Relaxed structures: Zn0.625Cd0.375Se/Cd0.25Mg0.75S0.375Se0.625 on Zn0.625Cd0.375Se(001)

Each layer is strained to the substrate's lattice, and an alloy is one quasirandom cell.

Bulk Cd0.25Mg0.75S0.375Se0.625, strained in its (001) plane (4 Cd, 12 Mg, 6 S and 10 Se atoms), relaxed in r2SCAN+rVV10:
32
Lattice="8.235 0 0 0 8.235 0 0 0 11.8671" pbc="T T T"
Mg 8.232 4.175 0.707
Mg 4.125 4.121 0.769
Mg 8.232 8.124 0.822
Mg 4.131 8.207 0.913
Se 2.044 4.2 2.214
S 2.043 8.143 2.208
Se 6.196 4.146 2.253
S 6.203 8.207 2.254
Mg 6.233 2 3.645
Cd 2.031 2.003 3.659
Mg 6.168 6.237 3.725
Mg 2.061 6.237 3.755
S 8.223 6.201 5.05
S 8.181 2.048 5.102
S 4.124 6.213 5.123
Se 4.183 2.069 5.188
Cd 8.203 4.139 6.551
Mg 4.12 4.231 6.584
Mg 4.127 8.175 6.595
Cd 8.207 8.23 6.588
Se 2.083 4.2 8.123
Se 2.094 8.149 8.123
Se 6.126 4.155 8.178
Se 6.124 8.205 8.183
Cd 2.075 2.053 9.648
Mg 6.176 2.058 9.638
Mg 2.001 6.178 9.744
Mg 6.234 6.182 9.739
Se 4.181 2.014 11.233
Se 8.187 2.011 11.216
Se 4.12 6.205 11.18
S 8.233 6.185 11.164

A superlattice of the two layers (12 Cd, 19 Mg, 11 S, 37 Se and 17 Zn atoms), relaxed in r2SCAN:
96
Lattice="8.235 0 0 0 8.235 0 0 0 35.2577" pbc="T T T"
Zn 8.214 4.129 0.635
Cd 4.135 4.176 0.687
Zn 4.129 8.169 0.686
Zn 8.211 8.217 0.665
Se 2.046 8.224 2.031
Se 1.929 4.124 2.132
Se 6.181 8.216 2.089
Se 6.305 4.129 2.191
Zn 2.026 2.024 3.445
Zn 6.211 2.023 3.504
Zn 2.02 6.208 3.463
Zn 6.225 6.208 3.535
Se 4.091 2.059 4.786
Se 4.092 6.174 4.796
Se 0.033 1.949 4.909
Se 0.038 6.289 4.935
Zn 0.046 0.011 6.437
Cd 0.062 4.111 6.443
Cd 4.036 4.114 6.449
Cd 4.034 0.001 6.452
Se 6.281 0.002 7.835
Se 6.169 4.118 7.977
Se 1.923 0.003 8.071
Se 2.048 4.118 8.21
Zn 2.016 2.022 9.541
Cd 6.232 2.011 9.536
Zn 2.015 6.216 9.544
Cd 6.231 6.226 9.536
Se 4.017 1.937 10.967
Se 4.017 6.306 10.972
Se 0.111 2.061 11.117
Se 0.109 6.175 11.121
Zn 0.043 0.003 12.496
Zn 4.077 0.008 12.48
Zn 0.048 4.115 12.517
Cd 4.086 4.119 12.451
Se 6.176 0.004 13.828
Se 2.064 0.003 13.921
Se 6.274 4.115 13.941
Se 1.974 4.114 14.033
Zn 6.201 2.024 15.282
Zn 2.043 6.21 15.339
Zn 6.2 6.212 15.271
Zn 2.039 2.024 15.352
Se 4.138 2.017 16.679
Se 8.218 2.001 16.732
Se 4.143 6.21 16.66
Se 8.216 6.23 16.702
Mg 4.143 4.12 18.134
Mg 8.216 4.13 18.157
Mg 4.139 8.222 18.273
Mg 8.224 8.213 18.326
Se 2.071 4.195 19.629
S 2.078 8.159 19.647
Se 6.171 4.126 19.694
S 6.167 8.22 19.707
Cd 2.056 2.017 21.123
Mg 6.211 1.996 21.124
Mg 2.083 6.239 21.188
Mg 6.156 6.233 21.175
S 8.231 6.195 22.498
S 8.184 2.042 22.564
S 4.126 6.193 22.606
Se 4.184 2.045 22.696
Cd 8.214 4.136 24.035
Mg 4.134 4.212 24.085
Mg 4.133 8.143 24.109
Cd 8.216 8.218 24.069
Se 2.092 4.199 25.631
Se 2.095 8.15 25.642
Se 6.137 4.145 25.687
Se 6.135 8.205 25.696
Cd 2.085 2.057 27.187
Mg 6.166 2.055 27.176
Mg 2.003 6.176 27.266
Mg 6.23 6.178 27.253
Se 4.123 6.197 28.731
S 8.228 6.189 28.691
Se 4.185 2.028 28.803
Se 8.184 2.039 28.752
Mg 8.218 4.199 30.136
Mg 4.137 4.135 30.241
Mg 8.226 8.143 30.21
Mg 4.134 8.204 30.345
S 2.013 8.143 31.622
Se 2.026 4.212 31.674
Se 6.214 4.152 31.734
S 6.233 8.199 31.677
Cd 1.955 1.993 33.108
Mg 6.288 1.975 33.096
Mg 2.024 6.27 33.215
Mg 6.206 6.264 33.203
Se 4.176 1.939 34.532
S 4.12 6.305 34.516
S 8.225 6.194 34.631
S 8.17 2.04 34.674
